Relaxed crystal structures

CaMgP2O7 (C2), relaxed in r2SCAN:
{"group": "C2", "cell": {"a": 6.655, "b": 8.566, "c": 4.546, "beta": 100.38}, "sites": [["Ca", "2a", 0, 0, 0], ["Mg", "2a", 0, 0.6125, 0], ["P", "4c", 0.2145, 0.2902, 0.4137], ["O", "2b", 0, 0.2328, 0.5], ["O", "4c", 0.1383, 0.7975, 0.291], ["O", "4c", 0.1887, 0.4444, 0.2468], ["O", "4c", 0.2399, 0.6558, 0.7833]]}

CaPO3F (C2/m), relaxed in r2SCAN:
{"group": "C2/m", "cell": {"a": 7.674, "b": 8.66, "c": 5.068, "beta": 112.98}, "sites": [["Ca", "4g", 0, 0.2072, 0], ["P", "4i", 0.24, 0, 0.6318], ["O", "4i", 0.1508, 0, 0.3082], ["O", "8j", 0.213, 0.149, 0.7673], ["F", "4i", 0.4644, 0, 0.7185]]}

CaPO3F (Cc), relaxed in r2SCAN:
{"group": "Cc", "cell": {"a": 7.451, "b": 11.347, "c": 4.995, "beta": 137.27}, "sites": [["Ca", "4a", 0.25, 0.3654, 0.25], ["P", "4a", 0.1843, 0.8678, 0.2117], ["O", "4a", -0.0466, 0.9396, 0.0628], ["O", "4a", 0.3434, 0.8057, 0.5997], ["O", "4a", 0.1179, 0.7986, 0.8906], ["F", "4a", 0.4011, 0.962, 0.3421]]}

CaPO3F (C2/m), relaxed in r2SCAN:
{"group": "C2/m", "cell": {"a": 9.537, "b": 6.88, "c": 6.257, "beta": 129.84}, "sites": [["Ca", "4i", 0.2205, 0, 0.3514], ["P", "4i", 0.2291, 0, 0.8379], ["O", "4i", 0.0877, 0, 0.8748], ["O", "8j", 0.237, 0.1786, 0.7061], ["F", "4i", 0.416, 0, 0.1586]]}

CaBe2(BO3)2 (P-1), relaxed in r2SCAN:
{"group": "P-1", "cell": {"a": 4.657, "b": 4.658, "c": 5.766, "alpha": 83.45, "beta": 72.85, "gamma": 60.77}, "sites": [["Ca", "1h", 0.5, 0.5, 0.5], ["Be", "2i", 0.9353, 0.8344, 0.1447], ["B", "2i", 0.252, 0.1923, 0.2154], ["O", "2i", 0.9952, 0.1491, 0.1682], ["O", "2i", 0.1864, 0.5065, 0.2435], ["O", "2i", 0.5396, 0.9267, 0.2512]]}

CaPO3F (P63mc), relaxed in r2SCAN:
{"group": "P6_3mc", "cell": {"a": 5.481, "c": 6.604}, "sites": [["Ca", "2a", 0, 0, 0], ["P", "2b", "1/3", "2/3", 0.2026], ["O", "6c", 0.1784, 0.8216, 0.2557], ["F", "2b", "1/3", "2/3", 0.9624]]}

CaPO3F (P-3m1), relaxed in r2SCAN:
{"group": "P-3m1", "cell": {"a": 5.466, "c": 6.657}, "sites": [["Ca", "1a", 0, 0, 0], ["Ca", "1b", 0, 0, 0.5], ["P", "2d", "1/3", "2/3", 0.2064], ["O", "6i", 0.1779, 0.8221, 0.2573], ["F", "2d", "1/3", "2/3", 0.9663]]}

Ca2P2O7 (C2/m), relaxed in r2SCAN:
{"group": "C2/m", "cell": {"a": 6.874, "b": 9.127, "c": 4.659, "beta": 100.85}, "sites": [["Ca", "4g", 0, 0.3083, 0], ["P", "4i", 0.214, 0, 0.413], ["O", "2c", 0, 0, 0.5], ["O", "4i", 0.3599, 0, 0.7012], ["O", "8j", 0.2263, 0.1388, 0.2355]]}

SrCaP2O7 (C2), relaxed in r2SCAN:
{"group": "C2", "cell": {"a": 7.028, "b": 9.289, "c": 4.71, "beta": 99.66}, "sites": [["Sr", "2a", 0, 0, 0], ["Ca", "2a", 0, 0.6109, 0], ["P", "4c", 0.209, 0.2952, 0.4189], ["O", "2b", 0, 0.2543, 0.5], ["O", "4c", 0.1522, 0.8, 0.2978], ["O", "4c", 0.198, 0.4375, 0.2573], ["O", "4c", 0.2534, 0.6679, 0.7674]]}

Ca2P2O7 (C2/m), relaxed in HSE06:
{"group": "C2/m", "cell": {"a": 6.881, "b": 9.149, "c": 4.675, "beta": 100.9}, "sites": [["Ca", "4g", 0, 0.309, 0], ["P", "4i", 0.2129, 0, 0.4126], ["O", "2c", 0, 0, 0.5], ["O", "4i", 0.3589, 0, 0.6991], ["O", "8j", 0.2248, 0.1382, 0.2358]]}

CaPO3 (C2/m), relaxed in r2SCAN:
{"group": "C2/m", "cell": {"a": 6.218, "b": 9.271, "c": 4.616, "beta": 96.18}, "sites": [["Ca", "4g", 0, 0.3176, 0], ["P", "4i", 0.1676, 0, 0.434], ["O", "4i", 0.3241, 0, 0.7141], ["O", "8j", 0.1941, 0.1375, 0.2559]]}
